Relaxed point defects in Hf5ZrN5 (C2/m)

Each is one defect in a periodic cell, named by the atoms that it adds and removes. Nearby atoms may have rearranged, and its site needn't be the most stable one. Unless it was free, the lattice is the bulk crystal's, which may come from another functional.

Pd in place of one Hf atom (Hf29N30PdZr6), relaxed in r2SCAN:
66
Lattice="-3.0138 6.8659 -6.0435 -6.0276 0 -12.0871 -10.1001 0 -0.0016" pbc="T T T"
N -11.154 6.811 -17.099
Hf -16.192 6.859 -17.113
Hf -18.102 4.607 -16.062
N -13.033 4.57 -16.102
Hf -13.129 6.858 -16.08
N -18.053 6.816 -15.993
Zr -15.104 4.554 -15.121
N -10.047 4.59 -15.138
N -15.131 6.858 -15.092
Zr -10.041 6.855 -15.108
N -7.066 4.539 -14.106
Hf -12.082 4.572 -14.105
N -12.127 6.855 -14.129
Hf -6.998 6.851 -14.018
Hf -14.022 2.269 -13.118
N -9.016 2.261 -13.086
N -14.089 4.537 -13.088
Hf -9.034 4.562 -13.095
Hf -14.067 6.849 -13.093
N -9.021 6.859 -13.084
Pd -16.122 0.904 -12.088
Hf -11.074 2.288 -12.087
Hf -16.124 4.516 -12.087
Hf -11.074 6.844 -12.086
N -13.131 2.261 -11.087
Hf -8.125 2.268 -11.055
N -8.058 4.537 -11.085
Hf -13.114 4.563 -11.078
Hf -8.081 6.849 -11.081
N -13.127 6.859 -11.089
Hf -15.149 6.851 -10.155
N -10.041 2.266 -10.051
N -15.082 4.539 -10.067
Hf -10.065 4.572 -10.068
Hf -4.984 2.257 -9.996
N -10.02 6.855 -10.044
Zr -12.083 2.288 -9.062
N -7.038 2.266 -9.075
Zr -7.043 4.554 -9.052
Zr -12.107 6.855 -9.065
N -7.017 6.857 -9.081
N -12.101 4.59 -9.036
N -4.095 6.816 -8.18
Hf -9.076 2.27 -8.058
N -9.115 4.57 -8.071
Hf -4.046 4.607 -8.112
Hf -9.019 6.858 -8.093
N -4.049 2.293 -8.04
Hf -11.025 4.61 -7.07
N -10.994 6.811 -7.074
Hf -5.955 6.859 -7.061
N -11.071 2.3 -7.04
Hf -6.021 2.283 -7.037
N -5.993 4.592 -7.027
Hf -13.11 2.35 -6.044
Hf -8.06 4.56 -6.043
N -10.128 4.592 -5.059
Hf -10.099 2.283 -5.049
N -5.049 2.301 -5.046
Hf -5.096 4.61 -5.016
N -12.071 2.293 -4.046
Hf -7.044 2.27 -4.028
N -9.082 2.266 -3.011
Zr -4.037 2.288 -3.024
Hf -11.136 2.258 -2.09
N -6.079 2.265 -2.035
